Relaxed point defects in Tc11W9Zn3Si37 (P4)

Each is one defect in a periodic cell, named by the atoms that it adds and removes. Nearby atoms may have rearranged, and its site needn't be the most stable one. Unless it was free, the lattice is the bulk crystal's, which may come from another functional.

One interstitial H atom (HSi37Tc11W9Zn3), relaxed in r2SCAN with the lattice free:
61
Lattice="0.0009 -0.0003 7.7842 10.113 -0.0265 0.0012 -0.0265 10.0683 -0.0004" pbc="T T T"
W 7.127 0.994 0.021
Tc 3.996 2.037 0.034
W 1.014 2.941 0.023
Tc 8.027 3.96 0.034
Tc 2.049 6.052 0.034
W 9.071 7.076 0.031
Tc 6.085 7.986 0.032
W 2.954 9.025 0.02
Si -0.007 5.01 1.203
Si 5.025 10.048 1.211
Si 2.005 0.972 1.297
Si 9.09 1.959 1.298
Si 6.059 2.989 1.286
Si 3.012 3.994 1.287
Si 7.06 6.021 1.283
Si 4.021 7.031 1.287
Si 1.005 8.052 1.306
Si 8.066 9.051 1.302
Zn 0.016 0.04 2.575
Si 7.072 0.98 2.593
Si 4.041 1.986 2.598
Si 0.981 2.968 2.604
Si 8.081 4.005 2.602
Si 5.042 5.009 2.591
Si 2.016 5.993 2.596
Si 9.096 6.965 2.582
Si 6.019 8.04 2.598
Si 2.998 9.054 2.596
H 9.531 8.527 3.539
Tc 5.013 -0.009 3.805
Tc -0.013 5.013 3.805
Tc 2.1 0.996 3.922
Tc 9.057 2.053 3.921
W 6.063 2.995 3.893
W 3.013 3.985 3.894
W 7.091 6.031 3.893
W 4.037 7.019 3.893
Tc 1.129 7.917 3.913
Tc 7.871 9.089 3.913
Si 0 -0.001 5.105
Si 7.037 0.985 5.205
Si 4.043 1.971 5.18
Si 0.988 3.003 5.192
Si 8.094 4.006 5.179
Si 5.042 5.008 5.197
Si 2.008 5.994 5.187
Si 9.103 7.001 5.203
Si 6.022 8.046 5.185
Si 3.038 9.046 5.195
Si 2.039 0.963 6.487
Si 9.105 1.994 6.488
Si 6.041 2.966 6.505
Si 2.988 4.009 6.505
Zn 10.099 4.993 6.458
Si 7.099 6.006 6.507
Si 4.039 7.053 6.505
Si 0.982 8.022 6.475
Si 8.042 9.058 6.476
Zn 5.027 10.047 6.46
Tc 10.085 10.028 7.693
W 5.042 5.009 7.781
